Relaxed crystal structures

BaBr2 (Pnma), relaxed in PBE:
{"group": "Pnma", "cell": {"a": 8.363, "b": 5.063, "c": 10.053}, "sites": [["Ba", "4c", 0.2452, 0.25, 0.1103], ["Br", "4c", 0.0203, 0.25, 0.8353], ["Br", "4c", 0.1417, 0.25, 0.4248]]}

SrI2 (Pnma), relaxed in PBE:
{"group": "Pnma", "cell": {"a": 12.573, "b": 5.035, "c": 8.509}, "sites": [["Sr", "4c", 0.1689, 0.25, 0.3724], ["I", "4c", 0.3929, 0.25, 0.1258], ["I", "4c", 0.3733, 0.25, 0.6241]]}

SrI2 (Fm-3m), relaxed in PBE:
{"group": "Fm-3m", "cell": {"a": 8.064}, "sites": [["Sr", "4a", 0, 0, 0], ["I", "8c", 0.25, 0.25, 0.25]]}

BaI2 (Pnma), relaxed in PBE:
{"group": "Pnma", "cell": {"a": 16.525, "b": 5.231, "c": 8.252}, "sites": [["Ba", "4c", 0.1353, 0.25, -0.0379], ["I", "4c", 0.9402, 0.25, 0.8059], ["I", "4c", 0.3048, 0.25, 0.2119]]}

Cs2I (Pnma), relaxed in PBE:
{"group": "Pnma", "cell": {"a": 18.892, "b": 5.492, "c": 9.457}, "sites": [["I", "4c", 0.1264, 0.25, 1.0157], ["Cs", "4c", 0.9665, 0.25, 0.7472], ["Cs", "4c", 0.2858, 0.25, 0.2777]]}

BaI2 (I41/amd), relaxed in PBE:
{"group": "I4_1/amd", "origin": 2, "cell": {"a": 6.807, "c": 16.4}, "sites": [["Ba", "4a", 0, 0.75, 0.125], ["I", "8e", 0, 0.25, 0.0867]]}
